Relaxed surfaces of Li2PbO2 (P-1)

Miller indices refer to the conventional cell with roughly a = 6.2 Å, b = 6.6 Å, c = 7.7 Å, alpha = 92.9°, beta = 105.1°, gamma = 116.2°. A slab's termination, or an adsorbate's site, needn't be the most stable one. Unless it was free, the lattice is the bulk crystal's, which may come from another functional.

A (010) slab (16 Li, 16 O and 8 Pb atoms), relaxed in r2SCAN:
40
Lattice="6.2277 0 0 2.0167 7.4718 0 0 0 25.9865" pbc="T T F"
Pb 2.987 5.153 7.56
Pb 2.527 0.701 8.406
O 4.58 4.327 8.645
Li 6.248 5.097 8.579
O 1.645 4.212 8.897
Li 5.601 0.343 9.217
O 6.007 6.923 9.396
O 2.993 6.874 9.456
Li 3.348 3.434 9.803
Li 0.858 2.999 10.044
Li 4.512 5.653 10.05
O 2.457 1.784 10.378
Li 1.94 5.246 10.457
O 5.679 1.719 10.628
Li 4.049 0.85 10.801
O 3.667 4.584 11.413
Pb 1.025 0.521 11.507
Li 5.259 3.44 11.487
O 6.911 4.323 11.743
Pb 2.466 3.702 12.961
Pb 6.182 6.045 13.026
O 1.737 5.423 14.243
Pb 5.606 1.754 14.48
Li 3.388 6.307 14.499
O 4.981 5.163 14.573
Li 2.581 1.425 15.185
O 0.951 0.556 15.358
Li 6.708 4.501 15.53
O 4.174 0.491 15.609
Li 4.135 4.093 15.936
Li 7.79 6.748 15.943
Li 5.3 6.313 16.183
O 5.654 2.873 16.53
O 2.64 2.824 16.591
Li 1.029 1.932 16.77
O 7.002 5.535 17.089
O 4.067 5.42 17.342
Li 2.399 4.65 17.408
Pb 4.103 1.574 17.581
Pb 5.661 4.594 18.427

A (01-1) slab (24 Li, 24 O and 12 Pb atoms), relaxed in r2SCAN:
60
Lattice="6.2277 0 0 -1.2988 8.6164 0 0 0 28.676" pbc="T T F"
Li 1.916 2.669 7.597
Li 4.934 4.534 7.657
Li 1.141 5.144 7.809
O 0.318 3.464 7.918
Pb 0.986 7.99 7.901
O 3.566 3.197 8.127
O -0.481 6.286 8.06
O 2.464 6.482 8.076
Li 4.135 7.2 8.295
Pb 5.257 1.813 8.481
Li 2.62 6.85 9.978
O 1.011 7.815 10.156
Pb 2.94 3.629 10.286
Pb -0.382 6.076 10.314
O 4.282 7.568 10.393
O 4.657 2.227 10.631
Li 0.83 0.281 10.803
O 1.646 1.979 10.767
Li 3.28 0.735 10.898
Li 0.065 2.877 11.332
Li 3.946 8.193 12.215
Li 1.964 1.626 12.657
Li 4.46 2.143 12.671
O 3.64 0.432 12.834
O 0.663 0.071 13.033
O -0.315 3.487 13.133
O 2.923 3.302 13.218
Pb 4.373 5.019 13.26
Pb 1.131 7.396 13.492
Li 1.328 4.252 13.565
Li -0.207 3.61 15.111
Pb -0.01 0.467 15.184
Pb 2.976 2.843 15.416
O 1.436 4.376 15.543
O 4.426 4.56 15.458
O 0.458 7.792 15.643
O 3.709 7.43 15.842
Li 2.888 5.719 16.005
Li -0.843 6.237 16.019
Li 2.104 8.286 16.461
Li 1.056 4.985 17.344
Li 4.069 7.128 17.778
O -0.525 5.883 17.909
Li 0.291 7.581 17.873
O 2.692 5.635 18.045
O 3.067 0.295 18.283
Pb 1.503 1.787 18.362
Pb 4.409 4.234 18.39
O 0.11 0.047 18.52
Li 4.729 1.013 18.698
Pb 2.092 6.05 20.195
Li 3.214 0.663 20.381
O 3.783 4.665 20.549
O 4.885 1.38 20.6
O 1.602 1.576 20.616
O 0.804 4.398 20.758
Pb -1.164 8.489 20.775
Li -0.02 2.718 20.867
Li 2.414 3.329 21.019
Li 5.433 5.194 21.079

A (011) slab (24 Li, 24 O and 12 Pb atoms), relaxed in r2SCAN:
60
Lattice="6.2277 0 0 -0.8956 10.4038 0 0 0 26.499" pbc="T T F"
Pb 5.51 5.239 7.508
Li 3.894 8.32 7.68
Li -0.225 9.345 7.751
O 5.542 7.459 8.11
Pb 3.807 1.694 8.356
O 1.936 0.089 8.453
Li 2.538 5.551 8.535
O 4.157 10.022 8.526
O 2.613 7.483 8.738
O 0.849 4.983 8.956
Li 0.901 6.967 9.038
Li 2.38 9.348 8.969
O 4.155 5.084 9.274
Li 1.25 3.124 9.362
O 5.805 2.295 9.763
Pb 0.42 0.324 10.034
Pb 4.325 7.161 10.066
O 2.821 2.416 10.191
Li 5.622 4.237 10.237
Li 3.225 4.192 10.848
Li 4.516 2.333 11.285
Li 2.171 2.223 11.931
O 4.925 4.146 12.017
Pb 2.743 9.667 11.987
O 1.962 4.188 12.522
Pb 1.247 6.35 12.654
O 3.707 1.347 12.817
Li 0.279 3.33 12.753
Li -0.281 9.836 12.834
O 0.716 1.453 13.069
O 4.302 9.246 13.43
Li 5.298 0.863 13.665
Li 4.738 7.37 13.746
O 1.31 9.353 13.682
Pb 3.771 4.349 13.845
O 3.056 6.511 13.977
Pb 2.275 1.032 14.512
O 0.092 6.553 14.482
Li 2.846 8.477 14.569
Li 0.502 8.367 15.214
Li 1.793 6.508 15.651
Li 5.623 6.463 16.262
O 2.197 8.284 16.308
Pb 0.692 3.538 16.433
Pb 4.598 10.375 16.465
O 5.44 8.404 16.736
Li 3.768 7.575 17.138
O 0.862 5.615 17.225
Li 2.637 1.351 17.53
Li 4.117 3.732 17.461
O 4.168 5.716 17.543
O 2.404 3.217 17.761
O 3.977 0.207 18.046
O 0.86 0.677 17.973
Li 2.479 5.148 17.964
Pb 1.21 9.006 18.143
O 5.703 3.24 18.389
Li 5.243 1.355 18.748
Li 1.123 2.379 18.819
Pb 5.735 5.46 18.991
